Relaxed crystal structures

Ag2CdIn2S5 (P21), relaxed in r2SCAN:
{"group": "P2_1", "cell": {"a": 7.193, "b": 6.741, "c": 10.86, "beta": 109.42}, "sites": [["Ag", "2a", 0.1724, 0.006, 0.0018], ["In", "2a", 0.7704, -0.0007, 0.1987], ["Cd", "2a", 0.3622, 0.0011, 0.4018], ["Ag", "2a", 0.9675, 0, 0.5942], ["In", "2a", 0.559, -0.0077, 0.8005], ["S", "2a", 0.1695, 0.3845, 0.0027], ["S", "2a", 0.7634, 0.368, 0.1996], ["S", "2a", 0.3672, 0.3792, 0.3941], ["S", "2a", 0.9708, 0.3766, 0.6092], ["S", "2a", 0.5535, 0.3655, 0.7971]]}

Ag2CdGa2S5 (P21), relaxed in r2SCAN:
{"group": "P2_1", "cell": {"a": 7.037, "b": 6.5, "c": 10.393, "beta": 109.82}, "sites": [["Ag", "2a", 0.1673, 0.012, -0.0009], ["Ga", "2a", 0.757, 0.0015, 0.1922], ["Cd", "2a", 0.3573, 0.0082, 0.3954], ["Ag", "2a", 0.9689, 0.0042, 0.5977], ["Ga", "2a", 0.5525, -0.005, 0.805], ["S", "2a", 0.1846, 0.4027, 0.0036], ["S", "2a", 0.7448, 0.3549, 0.1991], ["S", "2a", 0.3716, 0.398, 0.3816], ["S", "2a", 0.9898, 0.3919, 0.6244], ["S", "2a", 0.5379, 0.3535, 0.8003]]}

AgCdInS3 (P1), relaxed in r2SCAN:
{"group": "P1", "cell": {"a": 5.792, "b": 7.224, "c": 8.282, "alpha": 108.23, "beta": 90.02, "gamma": 113.64}, "sites": [["Ag", "1a", 0, 0, 0], ["In", "1a", 0.3246, 0.6593, 0.1614], ["Ag", "1a", 0.6666, 0.3254, 0.3298], ["In", "1a", 0.0059, -0.0056, 0.4968], ["Cd", "1a", 0.3301, 0.6576, 0.6653], ["Cd", "1a", 0.6691, 0.3272, 0.8354], ["S", "1a", 0.2482, 0.9899, 0.2502], ["S", "1a", 0.5867, 0.6674, 0.4109], ["S", "1a", 0.919, 0.318, 0.579], ["S", "1a", 0.2443, -0.0095, 0.743], ["S", "1a", 0.5793, 0.6625, 0.9199], ["S", "1a", 0.925, 0.3357, 0.0853]]}

AgInS2 (P-4m2), relaxed in r2SCAN:
{"group": "P-4m2", "cell": {"a": 4.023, "c": 6.071}, "sites": [["Ag", "1a", 0, 0, 0], ["In", "1c", 0.5, 0.5, 0.5], ["S", "2g", 0, 0.5, 0.2588]]}

AgCdInS3 (R3m), relaxed in r2SCAN:
{"group": "R3m", "cell": {"a": 3.931, "c": 30.986}, "sites": [["Ag", "3a", 0, 0, 0.2926], ["Cd", "3a", 0, 0, 0.5154], ["In", "3a", 0, 0, 0.723], ["S", "3a", 0, 0, 0.0075], ["S", "3a", 0, 0, 0.4324], ["S", "3a", 0, 0, 0.2141]]}
